Relaxed point defects in MgP2 (P43212)

Each is one defect in a periodic cell, named by the atoms that it adds and removes. Nearby atoms may have rearranged, and its site needn't be the most stable one. Unless it was free, the lattice is the bulk crystal's, which may come from another functional.

One Mg vacancy (Mg31P64, charge -2), loosely relaxed in r2SCAN:
95
Lattice="10.6204 0 0 0 10.6204 0 0 0 19.6375" pbc="T T T"
Mg 3.318 6.057 1.03
Mg 8.636 6.076 1.039
Mg 3.277 0.819 1.074
Mg 8.745 0.788 1.15
P 6.789 4.285 1.242
P 1.525 4.238 1.289
P 1.462 9.585 1.287
P 6.833 9.608 1.257
P 7.881 2.816 2.417
P 2.58 8.081 2.396
P 7.858 8.083 2.406
P 2.514 2.751 2.502
P 5.223 5.205 2.496
P 10.51 5.171 2.486
P 5.221 10.512 2.484
P 10.618 10.53 2.652
P 4.149 3.699 3.628
P 9.488 3.671 3.64
P 4.155 9.021 3.641
P 9.471 8.981 3.638
Mg 5.987 1.906 3.873
Mg 0.666 7.166 3.861
Mg 5.979 7.194 3.898
Mg 8.771 4.629 5.835
Mg 3.316 10.056 5.84
Mg 3.416 4.596 5.881
Mg 8.8 9.979 5.87
P 1.495 1.245 6.087
P 6.918 1.16 6.144
P 1.619 6.471 6.144
P 6.929 6.471 6.165
P 0.138 0.101 7.329
P 5.407 0.103 7.277
P 0.125 5.421 7.309
P 5.429 5.404 7.305
P 2.513 2.723 7.394
P 7.838 2.756 7.382
P 2.546 8.083 7.358
P 7.837 8.083 7.386
P 6.347 3.814 8.547
P 6.328 9.142 8.532
P 1.044 3.835 8.554
P 1.056 9.111 8.556
Mg 4.512 1.986 8.771
Mg 9.853 1.988 8.763
Mg 4.519 7.298 8.767
Mg 9.842 7.304 8.78
Mg 1.99 4.529 10.788
Mg 7.306 4.522 10.786
Mg 1.998 9.831 10.786
Mg 7.298 9.842 10.774
P 3.833 1.045 11.071
P 9.137 1.051 11.062
P 3.827 6.361 11.068
P 9.139 6.355 11.069
P 2.763 2.535 12.23
P 8.075 2.536 12.234
P 2.764 7.846 12.239
P 8.07 7.849 12.224
P 0.11 0.125 12.296
P 5.425 0.122 12.308
P 0.109 5.434 12.311
P 5.422 5.435 12.3
P 1.169 1.609 13.466
P 6.483 1.611 13.474
P 1.168 6.924 13.474
P 6.485 6.919 13.468
Mg 4.647 3.44 13.723
Mg 9.957 3.439 13.735
Mg 4.651 8.748 13.73
Mg 9.955 8.757 13.722
Mg 1.863 0.662 15.745
Mg 1.862 5.971 15.75
Mg 7.184 5.965 15.745
Mg 7.178 0.662 15.754
P 3.691 4.141 15.98
P 9.005 4.126 16.003
P 3.688 9.446 15.985
P 9.007 9.452 15.986
P 5.183 5.194 17.145
P 5.173 10.51 17.149
P 8.086 2.535 17.248
P 2.765 2.551 17.219
P 10.495 5.191 17.161
P 2.772 7.855 17.229
P 8.082 7.858 17.221
P 10.495 10.507 17.157
P 4.243 1.476 18.389
P 9.578 1.469 18.41
P 4.27 6.791 18.383
P 9.573 6.794 18.383
Mg 0.79 3.315 18.706
Mg 6.077 3.303 18.675
Mg 0.787 8.63 18.692
Mg 6.096 8.637 18.676

One Mg vacancy (Mg31P64, charge -1, atomic moments summing to 0.5 μB), loosely relaxed in r2SCAN:
95
Lattice="10.6204 0 0 0 10.6204 0 0 0 19.6375" pbc="T T T"
Mg 3.308 0.729 1.011
Mg 3.308 6.073 1.021
Mg 8.638 6.074 1.032
Mg 8.704 0.78 1.094
P 6.768 4.295 1.23
P 1.512 4.214 1.279
P 1.455 9.577 1.281
P 6.827 9.583 1.262
P 2.619 2.762 2.395
P 7.832 2.813 2.413
P 2.559 8.08 2.41
P 7.889 8.09 2.422
P 10.502 5.148 2.537
P 5.219 5.229 2.5
P 5.22 10.488 2.49
P 10.597 10.559 2.589
P 4.159 3.701 3.628
P 9.396 3.695 3.642
P 4.144 9.009 3.654
P 9.493 9.023 3.65
Mg 5.973 1.868 3.902
Mg 0.665 7.18 3.903
Mg 5.998 7.214 3.921
Mg 3.421 4.605 5.918
Mg 8.776 4.618 5.915
Mg 8.795 9.989 5.893
Mg 3.324 10.059 5.858
P 1.525 1.276 6.083
P 6.917 1.161 6.159
P 1.627 6.477 6.158
P 6.948 6.469 6.164
P 0.149 0.131 7.306
P 5.404 0.1 7.285
P 0.134 5.43 7.323
P 5.442 5.411 7.304
P 2.527 2.732 7.411
P 7.835 2.746 7.405
P 2.552 8.095 7.361
P 7.843 8.085 7.389
P 1.056 9.138 8.537
P 6.333 9.142 8.535
P 1.05 3.838 8.561
P 6.344 3.818 8.553
Mg 4.52 1.982 8.796
Mg 9.861 1.99 8.786
Mg 4.52 7.301 8.781
Mg 9.849 7.321 8.797
Mg 1.992 4.531 10.805
Mg 7.306 4.527 10.798
Mg 1.994 9.836 10.787
Mg 7.297 9.844 10.787
P 3.831 1.041 11.077
P 9.136 1.048 11.065
P 3.826 6.358 11.067
P 9.14 6.356 11.068
P 2.76 2.533 12.232
P 8.073 2.535 12.232
P 2.761 7.848 12.231
P 8.068 7.848 12.223
P 0.107 0.12 12.297
P 5.422 0.121 12.313
P 0.106 5.438 12.314
P 5.419 5.436 12.301
P 1.166 1.607 13.463
P 6.483 1.612 13.472
P 1.168 6.929 13.471
P 6.485 6.92 13.465
Mg 4.648 3.438 13.716
Mg 9.958 3.437 13.727
Mg 4.649 8.743 13.724
Mg 9.952 8.753 13.719
Mg 1.864 0.652 15.728
Mg 7.179 0.659 15.741
Mg 1.862 5.972 15.737
Mg 7.187 5.967 15.734
P 3.688 4.139 15.977
P 9.01 4.129 15.999
P 3.69 9.437 15.987
P 9.006 9.445 15.992
P 5.179 5.198 17.136
P 5.177 10.501 17.148
P 2.767 2.544 17.21
P 8.083 2.54 17.238
P 10.498 5.191 17.161
P 2.767 7.853 17.231
P 8.087 7.851 17.229
P 10.494 10.508 17.153
P 4.252 1.475 18.377
P 9.57 1.469 18.4
P 4.262 6.782 18.384
P 9.578 6.786 18.393
Mg 6.071 3.308 18.641
Mg 0.782 3.295 18.664
Mg 0.78 8.63 18.666
Mg 6.095 8.623 18.662

One P vacancy (Mg32P63, charge +1), relaxed in r2SCAN:
95
Lattice="10.6204 0 0 0 10.6204 0 0 0 19.6375" pbc="T T T"
Mg 3.312 0.795 0.988
Mg 8.632 0.783 1.022
Mg 3.334 6.121 0.986
Mg 8.632 6.098 0.992
P 6.788 9.59 1.246
P 1.505 4.282 1.262
P 6.795 4.269 1.257
P 1.49 9.583 1.263
P 2.568 2.79 2.424
P 7.872 2.788 2.425
P 2.563 8.098 2.428
P 7.867 8.099 2.4
P 5.215 5.208 2.493
P 10.531 5.209 2.496
P 5.207 10.521 2.491
P 10.527 10.505 2.502
P 9.455 9.014 3.647
P 4.152 3.724 3.661
P 9.466 3.717 3.653
P 4.151 9.03 3.66
Mg 0.676 1.884 3.915
Mg 5.988 1.891 3.923
Mg 0.68 7.198 3.936
Mg 5.993 7.205 3.909
Mg 8.776 4.648 5.936
Mg 3.442 4.69 5.923
Mg 3.455 9.964 5.944
Mg 8.78 9.964 5.918
P 1.615 1.173 6.195
P 6.965 1.185 6.195
P 1.631 6.544 6.244
P 6.961 6.507 6.183
P 5.486 0.098 7.348
P 5.455 5.454 7.328
P 0.123 0.137 7.374
P 2.548 2.774 7.405
P 0.149 5.427 7.36
P 7.904 8.078 7.428
P 7.878 2.76 7.463
P 2.546 8.128 7.507
P 1.069 3.83 8.583
P 6.356 3.854 8.562
P 6.452 9.179 8.617
P 1.027 9.195 8.655
Mg 4.561 2.012 8.769
Mg 9.882 1.999 8.918
Mg 4.588 7.34 8.852
Mg 9.877 7.3 8.85
Mg 7.296 4.558 10.792
Mg 2 4.435 10.861
Mg 2.06 9.886 10.895
Mg 7.477 9.89 10.883
P 3.898 1.038 11.032
P 3.806 6.307 11.067
P 9.175 6.307 11.109
P 9.51 1.112 11.403
P 8.07 2.559 12.195
P 2.774 7.828 12.222
P 8.09 7.8 12.249
P 5.474 0.113 12.276
P 2.516 2.226 12.257
P 5.389 5.379 12.308
P 0.14 5.392 12.358
P 0.713 0.969 12.84
P 6.5 1.634 13.438
P 1.192 6.923 13.471
P 6.464 6.878 13.467
Mg 4.556 3.347 13.689
Mg 9.918 3.373 13.716
Mg 4.673 8.735 13.701
Mg 9.944 8.627 13.808
Mg 1.759 0.672 15.597
Mg 7.15 0.717 15.733
Mg 7.186 5.935 15.722
Mg 1.861 5.99 15.743
P 3.672 4.161 15.922
P 3.651 9.49 15.908
P 9.031 4.111 15.984
P 8.981 9.511 15.958
P 2.703 2.562 17.104
P 5.157 5.205 17.109
P 10.493 5.219 17.145
P 5.132 10.547 17.08
P 10.482 10.545 17.124
P 8.075 2.565 17.243
P 2.744 7.904 17.173
P 8.07 7.879 17.161
P 4.175 1.503 18.303
P 4.245 6.832 18.318
P 9.554 6.823 18.344
P 9.571 1.493 18.388
Mg 0.779 3.331 18.647
Mg 6.037 3.322 18.642
Mg 0.774 8.654 18.637
Mg 6.074 8.668 18.601

One P vacancy (Mg32P63, charge -1), relaxed in r2SCAN:
95
Lattice="10.6204 0 0 0 10.6204 0 0 0 19.6375" pbc="T T T"
Mg 8.649 6.115 0.946
Mg 3.329 0.788 0.987
Mg 8.638 0.796 0.988
Mg 3.34 6.104 0.977
P 6.802 9.584 1.249
P 1.488 4.282 1.261
P 6.804 4.284 1.27
P 1.489 9.567 1.256
P 2.549 2.785 2.423
P 7.87 2.79 2.423
P 2.545 8.076 2.432
P 7.87 8.087 2.401
P 5.2 5.196 2.503
P 10.516 5.21 2.497
P 5.202 10.494 2.494
P 10.52 10.5 2.49
P 9.455 9.01 3.646
P 4.127 3.718 3.675
P 9.458 3.718 3.663
P 4.135 9.01 3.664
Mg 0.658 1.875 3.92
Mg 5.968 1.884 3.909
Mg 5.983 7.186 3.914
Mg 0.665 7.179 3.971
Mg 3.365 9.95 5.937
Mg 8.727 9.939 5.919
Mg 8.752 4.619 5.968
Mg 3.379 4.668 5.97
P 1.561 1.176 6.199
P 6.914 1.165 6.161
P 6.918 6.45 6.17
P 1.543 6.512 6.3
P 0.068 0.101 7.335
P 5.391 0.106 7.273
P 5.415 5.415 7.338
P 7.83 2.727 7.444
P 0.059 5.414 7.444
P 7.823 8.053 7.405
P 2.456 2.775 7.455
P 2.461 8.13 7.527
P 6.28 9.112 8.493
P 6.329 3.816 8.57
P 0.949 3.769 8.662
P 0.981 9.238 8.705
Mg 4.502 1.992 8.793
Mg 4.473 7.296 8.856
Mg 9.801 7.338 8.925
Mg 9.715 1.819 8.965
Mg 7.245 9.786 10.722
Mg 7.314 4.371 10.876
Mg 1.939 4.482 10.941
P 9.337 0.488 11.118
P 3.861 1.094 11.055
P 9.085 6.263 11.144
P 3.723 6.37 11.089
Mg 1.653 10.293 11.17
P 8.353 2.257 12.066
P 7.965 7.795 12.19
P 2.675 7.959 12.168
P 5.439 0.126 12.269
P 2.798 2.48 12.348
P 5.353 5.417 12.295
P 0.075 5.466 12.452
P 6.645 1.595 13.337
Mg 9.848 9.15 13.347
P 1.296 1.273 13.428
P 6.403 6.903 13.463
P 1.056 7.133 13.456
Mg 10.164 3.159 13.672
Mg 4.736 3.385 13.716
Mg 4.596 8.781 13.676
Mg 7.266 5.944 15.647
Mg 1.968 0.716 15.736
Mg 7.22 0.701 15.67
Mg 1.888 6.057 15.656
P 9.096 4.086 15.895
P 9.1 9.542 15.861
P 3.753 4.175 15.966
P 3.75 9.468 15.999
P 5.263 5.224 17.115
P 10.546 5.199 17.082
P 8.15 7.909 17.057
P 10.552 10.542 17.115
P 5.243 10.556 17.123
P 2.835 2.605 17.243
P 8.131 2.57 17.19
P 2.846 7.87 17.233
P 9.581 6.807 18.273
P 4.328 1.515 18.384
P 9.603 1.489 18.365
P 4.357 6.808 18.374
Mg 0.8 3.336 18.62
Mg 6.147 3.346 18.619
Mg 0.804 8.632 18.598
Mg 6.184 8.656 18.565

One interstitial Mg atom (Mg33P64, charge +1, atomic moments summing to 0.3 μB), relaxed in r2SCAN:
97
Lattice="10.6204 0 0 0 10.6204 0 0 0 19.6375" pbc="T T T"
Mg 3.039 0.487 0.855
Mg 8.584 0.776 0.956
Mg 3.284 6.126 0.975
Mg 8.661 6.163 1.014
P 1.494 4.278 1.222
P 6.775 9.597 1.239
Mg 5.003 2.43 1.346
P 6.8 4.3 1.254
P 1.294 9.414 1.269
P 2.533 2.715 2.321
P 7.801 2.737 2.41
P 7.76 8.085 2.442
P 5.14 10.571 2.391
P 5.165 5.208 2.49
P 10.528 5.168 2.482
P 2.489 8.041 2.457
P 10.421 10.452 2.501
P 4.163 3.625 3.625
P 9.449 3.671 3.623
P 4.053 9.069 3.618
P 9.361 8.979 3.686
Mg 0.63 1.811 3.897
Mg 0.595 7.171 3.943
Mg 6.031 1.779 4.034
Mg 5.883 7.244 3.958
Mg 3.426 4.626 5.919
Mg 8.747 4.627 5.904
Mg 3.424 9.953 5.932
Mg 8.754 9.919 5.969
P 6.955 1.131 6.242
P 1.614 1.163 6.159
P 1.605 6.459 6.155
P 6.913 6.465 6.16
P 0.133 0.098 7.332
P 0.12 5.397 7.322
P 5.422 5.392 7.31
P 5.429 0.076 7.354
P 2.538 2.747 7.394
P 7.856 2.762 7.432
P 2.536 8.047 7.388
P 7.828 8.037 7.424
P 1.056 3.82 8.557
P 6.345 3.824 8.563
P 1.055 9.12 8.553
P 6.337 9.101 8.583
Mg 4.531 1.988 8.823
Mg 9.862 1.992 8.834
Mg 4.518 7.277 8.818
Mg 9.848 7.292 8.817
Mg 2.004 4.548 10.81
Mg 7.305 4.549 10.814
Mg 2.003 9.845 10.811
Mg 7.307 9.851 10.816
P 9.143 1.05 11.084
P 3.829 1.052 11.078
P 3.825 6.376 11.091
P 9.141 6.366 11.076
P 8.073 2.548 12.227
P 2.769 2.55 12.227
P 8.081 7.865 12.226
P 0.122 0.137 12.312
P 5.422 0.142 12.311
P 0.12 5.457 12.302
P 5.422 5.458 12.313
P 2.773 7.871 12.256
P 1.186 1.629 13.466
P 6.48 1.635 13.465
P 1.175 6.942 13.47
P 6.481 6.958 13.454
Mg 9.984 3.447 13.677
Mg 4.654 3.458 13.708
Mg 4.658 8.789 13.745
Mg 9.971 8.761 13.706
Mg 1.899 0.722 15.734
Mg 7.201 0.67 15.699
Mg 1.894 6.027 15.722
Mg 7.225 6.002 15.667
P 9.052 4.168 15.932
P 3.71 4.175 15.985
P 9.027 9.471 15.971
P 3.758 9.554 16.044
P 8.153 2.556 17.146
P 10.511 5.235 17.119
P 5.191 5.304 17.081
P 10.521 10.531 17.13
P 2.804 7.937 17.221
P 8.084 7.882 17.186
P 5.245 10.586 17.234
P 2.794 2.617 17.26
P 9.597 1.494 18.365
P 4.273 6.835 18.375
P 9.545 6.785 18.353
P 4.279 1.578 18.466
Mg 6.245 3.481 18.451
Mg 0.755 3.352 18.617
Mg 0.731 8.593 18.576
Mg 6.118 8.627 18.638

One interstitial P atom (Mg32P65, charge +1), loosely relaxed in r2SCAN:
97
Lattice="10.6204 0 0 0 10.6204 0 0 0 19.6375" pbc="T T T"
Mg 8.615 0.792 1.031
Mg 3.296 6.031 0.994
Mg 8.649 6.126 1.09
Mg 3.141 0.814 1.163
P 6.798 4.324 1.305
P 1.433 9.557 1.281
P 6.787 9.601 1.271
P 1.428 4.294 1.426
P 7.844 2.798 2.422
P 2.538 8.074 2.414
P 5.184 5.221 2.526
P 7.843 8.126 2.459
P 5.164 10.53 2.457
P 10.501 10.525 2.527
P 2.501 2.829 2.612
P 10.461 5.205 2.639
P 4.113 9.042 3.633
P 4.169 3.74 3.729
P 9.381 3.688 3.73
P 9.434 9.047 3.687
Mg 5.962 1.879 3.916
Mg 5.946 7.222 3.944
Mg 0.591 1.885 4.015
Mg 0.656 7.235 3.965
Mg 3.418 9.969 5.917
Mg 3.425 4.673 5.972
Mg 8.704 4.674 5.968
Mg 8.734 9.976 5.955
P 1.599 1.17 6.216
P 6.918 1.183 6.168
P 1.61 6.501 6.193
P 6.897 6.505 6.195
P 5.42 0.122 7.311
P 0.111 5.434 7.33
P 0.107 0.112 7.365
P 2.519 2.769 7.433
P 7.825 2.764 7.422
P 5.42 5.44 7.365
P 2.53 8.09 7.423
P 7.829 8.087 7.424
P 1.019 3.845 8.57
P 6.335 3.83 8.574
P 1.034 9.143 8.583
P 6.336 9.169 8.564
Mg 4.523 1.994 8.823
Mg 9.825 2.011 8.834
Mg 4.526 7.338 8.835
Mg 9.836 7.318 8.82
Mg 1.994 4.547 10.805
Mg 7.324 4.529 10.8
Mg 1.988 9.85 10.822
Mg 7.296 9.862 10.809
P 3.842 1.027 11.085
P 9.123 1.063 11.096
P 3.816 6.377 11.08
P 9.143 6.355 11.067
P 2.764 2.533 12.21
P 2.745 7.857 12.242
P 8.076 7.858 12.206
P 0.096 0.14 12.315
P 5.417 0.112 12.34
P 8.054 2.54 12.268
P 0.107 5.445 12.306
P 5.442 5.461 12.262
P 6.508 6.924 13.447
P 1.175 1.632 13.451
P 6.476 1.599 13.507
P 1.143 6.946 13.462
Mg 4.692 3.456 13.6
Mg 9.974 3.447 13.696
Mg 4.656 8.704 13.698
Mg 9.938 8.76 13.702
Mg 1.807 0.566 15.642
Mg 7.243 0.623 15.732
Mg 1.807 6.031 15.721
Mg 7.299 5.981 15.671
P 3.776 4.372 15.797
P 9.118 4.135 15.988
P 3.632 9.375 15.951
P 9.05 9.406 16.023
P 3.084 2.55 16.805
P 5.243 5.313 17.056
P 5.208 10.273 17.103
P 8.141 2.564 17.192
P 10.589 5.12 17.229
P 10.526 10.493 17.179
P 2.74 7.843 17.252
P 8.151 7.801 17.262
P 4.789 1.675 17.747
P 9.561 1.444 18.388
P 9.625 6.725 18.437
P 4.256 6.785 18.368
Mg 6.255 3.566 18.619
Mg 6.149 8.51 18.724
Mg 0.76 8.6 18.686
Mg 0.653 3.244 18.88
P 3.232 2.693 19.017

One interstitial P atom (Mg32P65, charge +3), loosely relaxed in r2SCAN:
97
Lattice="10.6204 0 0 0 10.6204 0 0 0 19.6375" pbc="T T T"
Mg 8.628 0.883 1.004
Mg 3.35 6.065 1.015
Mg 8.751 6.161 1.143
P 1.617 4.171 1.229
P 1.36 9.469 1.169
P 6.771 9.707 1.224
P 4.358 1.732 1.289
P 6.892 4.422 1.348
P 2.513 8.086 2.349
P 7.915 2.858 2.439
P 7.797 8.218 2.432
P 10.521 10.538 2.424
P 2.701 2.709 2.508
P 0.095 5.104 2.546
P 5.227 5.264 2.541
P 5.145 10.606 2.51
P 3.985 9.141 3.592
P 9.456 9.079 3.624
P 4.248 3.731 3.71
P 9.549 3.674 3.682
Mg 0.671 1.775 3.984
Mg 6.107 1.955 4.006
Mg 0.674 7.207 3.95
Mg 5.911 7.317 3.972
Mg 8.777 4.683 5.937
Mg 3.421 4.676 6.014
Mg 3.429 9.997 5.992
Mg 8.801 9.961 5.97
P 1.636 1.189 6.221
P 6.983 1.161 6.2
P 1.622 6.518 6.181
P 6.934 6.517 6.15
P 5.462 0.117 7.328
P 0.138 5.448 7.337
P 5.457 5.445 7.322
P 0.145 0.124 7.371
P 7.879 2.788 7.403
P 2.553 8.085 7.429
P 7.868 8.075 7.41
P 2.545 2.778 7.45
P 6.376 3.851 8.544
P 1.048 3.864 8.58
P 1.062 9.147 8.589
P 6.374 9.147 8.559
Mg 4.56 2.01 8.845
Mg 9.853 2.024 8.861
Mg 4.55 7.322 8.851
Mg 9.853 7.318 8.858
Mg 7.29 4.55 10.835
Mg 1.991 4.574 10.836
Mg 1.992 9.871 10.844
Mg 7.288 9.861 10.831
P 3.831 1.064 11.097
P 9.109 1.067 11.105
P 3.818 6.393 11.113
P 9.135 6.365 11.111
P 2.755 2.562 12.236
P 8.052 7.863 12.241
P 5.399 0.14 12.346
P 0.088 0.153 12.325
P 8.031 2.548 12.265
P 5.397 5.458 12.338
P 2.746 7.877 12.278
P 0.106 5.46 12.352
P 6.45 1.628 13.514
P 1.161 1.65 13.46
P 6.471 6.947 13.483
P 1.167 6.951 13.512
Mg 9.947 3.443 13.688
Mg 4.624 3.458 13.725
Mg 4.649 8.759 13.714
Mg 9.953 8.755 13.685
Mg 7.224 0.639 15.711
Mg 1.811 0.705 15.684
Mg 7.188 5.93 15.662
Mg 1.803 6.006 15.773
P 8.998 4.093 15.971
P 3.664 4.173 16.039
P 9.024 9.408 15.991
P 3.67 9.511 16.056
P 5.168 5.246 17.147
P 8.066 2.527 17.22
P 10.466 5.137 17.169
P 8.078 7.806 17.182
P 10.491 10.495 17.165
P 2.73 2.565 17.268
P 5.181 10.459 17.28
P 2.767 7.96 17.377
P 9.547 1.459 18.381
P 4.351 1.651 18.375
P 9.456 6.653 18.391
P 4.294 6.813 18.434
Mg 0.483 8.495 18.635
Mg 0.709 3.262 18.678
Mg 6.25 3.511 18.705
Mg 6.214 8.519 18.685
Mg 3.142 10.037 19.103

One interstitial P atom (Mg32P65, charge -1), loosely relaxed in r2SCAN:
97
Lattice="10.6204 0 0 0 10.6204 0 0 0 19.6375" pbc="T T T"
Mg 3.318 0.784 1.009
Mg 8.62 0.789 1.002
Mg 3.317 6.091 0.993
Mg 8.63 6.097 0.991
P 1.485 4.272 1.261
P 6.8 4.278 1.263
P 1.487 9.579 1.256
P 6.805 9.571 1.254
P 2.55 2.782 2.421
P 7.864 2.787 2.421
P 2.559 8.091 2.412
P 7.868 8.086 2.422
P 5.206 5.195 2.496
P 10.514 5.196 2.487
P 5.214 10.496 2.483
P 10.515 10.502 2.49
P 4.15 3.699 3.648
P 9.459 3.709 3.65
P 4.156 9.01 3.64
P 9.458 9.014 3.653
Mg 0.664 1.879 3.909
Mg 5.976 1.871 3.897
Mg 0.667 7.189 3.895
Mg 5.982 7.186 3.919
Mg 3.462 4.641 5.915
Mg 8.761 4.678 5.902
Mg 3.466 9.972 5.891
Mg 8.769 9.952 5.929
P 1.631 1.166 6.149
P 6.931 1.154 6.137
P 1.621 6.444 6.12
P 6.942 6.493 6.172
P 0.17 0.07 7.317
P 5.451 0.108 7.318
P 7.86 2.766 7.331
P 5.465 5.407 7.325
P 0.119 5.453 7.326
P 2.594 8.039 7.297
P 2.543 2.761 7.386
P 7.859 8.076 7.423
P 1.034 3.823 8.519
P 6.399 3.811 8.543
P 1.16 9.105 8.517
P 6.353 9.133 8.565
Mg 9.838 1.992 8.748
Mg 4.554 2.005 8.815
Mg 4.535 7.297 8.799
Mg 9.877 7.364 8.89
Mg 1.945 4.591 10.749
Mg 2.002 9.89 10.83
P 8.882 1.198 10.915
Mg 7.277 4.514 10.864
Mg 7.267 9.832 10.853
P 3.803 6.33 11.025
P 3.828 1.076 11.056
P 9.039 6.39 11.09
P 10.195 10.212 11.555
P 2.913 2.705 12.118
P 2.724 7.816 12.166
P 5.37 0.126 12.33
P 0.04 5.428 12.255
P 5.349 5.399 12.298
P 7.982 7.847 12.324
P 8.021 2.55 12.354
P 1.048 10.599 13.199
P 1.131 6.889 13.416
P 6.41 1.583 13.53
P 6.36 6.898 13.48
P 1.454 2.007 13.632
Mg 9.972 3.439 13.708
Mg 4.541 8.755 13.705
Mg 9.937 8.75 13.74
Mg 4.652 3.45 13.767
Mg 1.855 5.965 15.684
Mg 7.146 5.979 15.707
Mg 7.16 0.645 15.761
Mg 1.843 0.675 15.767
P 3.663 4.117 16.027
P 8.996 4.153 15.969
P 3.682 9.476 16.013
P 8.997 9.461 16.015
P 5.166 5.198 17.149
P 10.487 5.206 17.13
P 8.069 2.568 17.211
P 2.754 7.855 17.207
P 8.068 7.854 17.221
P 5.183 10.496 17.185
P 10.471 10.528 17.19
P 2.781 2.536 17.307
P 4.299 1.488 18.426
P 9.546 1.513 18.395
P 4.244 6.792 18.374
P 9.567 6.79 18.372
Mg 0.764 3.329 18.642
Mg 6.095 3.332 18.639
Mg 0.767 8.623 18.634
Mg 6.08 8.603 18.645

One interstitial P atom (Mg32P65, charge -3), relaxed in r2SCAN:
97
Lattice="10.6204 0 0 0 10.6204 0 0 0 19.6375" pbc="T T T"
P 0.794 0.793 0.012
Mg 3.133 0.632 0.899
Mg 9.029 0.72 0.915
Mg 8.735 6.107 0.977
Mg 3.37 6.122 1.079
P 6.965 4.182 1.222
P 1.567 4.305 1.244
P 6.965 9.601 1.276
P 1.648 9.129 1.572
P 2.653 2.765 2.342
P 8.015 2.667 2.382
P 5.361 5.131 2.428
P 7.902 8.026 2.438
P 5.226 10.477 2.393
P 10.591 5.167 2.51
P 0.002 10.205 2.679
P 2.803 7.81 2.881
P 9.558 3.634 3.65
P 4.237 3.681 3.601
Mg 0.755 1.758 3.731
Mg 6.035 1.82 3.791
P 9.431 8.792 3.837
P 4.402 9.022 3.793
Mg 6.066 7.101 3.895
Mg 0.677 7.095 3.993
Mg 3.472 4.64 5.829
Mg 8.81 4.611 5.886
Mg 8.73 9.936 5.935
Mg 3.454 9.953 5.915
P 1.612 1.157 6.126
P 6.897 1.15 6.164
P 1.61 6.41 6.24
P 6.97 6.441 6.197
P 0.132 0.105 7.312
P 5.441 5.405 7.325
P 5.424 0.113 7.371
P 7.841 2.744 7.391
P 2.543 2.755 7.354
P 0.121 5.375 7.414
P 2.53 8.054 7.409
P 7.84 8.059 7.44
P 1.068 3.761 8.591
P 6.354 3.809 8.561
P 1.041 9.135 8.564
P 6.337 9.117 8.583
Mg 4.503 2.009 8.813
Mg 9.835 1.97 8.815
Mg 4.516 7.29 8.82
Mg 9.84 7.304 8.832
Mg 1.994 4.52 10.835
Mg 7.277 4.534 10.825
Mg 1.959 9.849 10.832
Mg 7.29 9.854 10.817
P 3.746 1.086 11.059
P 9.122 1.058 11.086
P 3.799 6.367 11.085
P 9.106 6.353 11.067
P 5.361 0.138 12.234
P 8.043 2.55 12.24
P 8.049 7.856 12.212
P 0.094 0.147 12.335
P 2.743 2.562 12.295
P 0.101 5.442 12.28
P 5.394 5.458 12.323
P 2.734 7.854 12.256
P 6.402 1.625 13.408
P 1.146 1.626 13.521
P 1.144 6.911 13.488
P 6.431 6.985 13.455
Mg 9.944 3.47 13.734
Mg 9.93 8.743 13.714
Mg 4.632 3.488 13.818
Mg 4.602 8.823 13.759
Mg 7.092 0.683 15.651
Mg 7.1 6.074 15.753
P 8.797 9.442 15.817
Mg 1.76 0.759 15.909
P 9.016 4.404 15.863
Mg 1.82 6.041 15.858
P 3.635 9.56 16.001
P 3.683 4.243 16.052
P 7.815 2.798 16.777
P 10.212 0.007 16.976
P 5.168 10.593 17.139
P 5.136 5.364 17.223
P 8.028 7.908 17.21
P 2.769 2.654 17.305
P 10.479 5.227 17.256
P 2.671 8.018 17.271
P 9.142 1.652 18.088
P 4.305 1.567 18.407
P 4.185 6.965 18.43
P 9.602 6.967 18.37
Mg 6.123 3.37 18.573
Mg 6.108 8.736 18.671
Mg 0.725 9.029 18.738
Mg 0.641 3.134 18.751
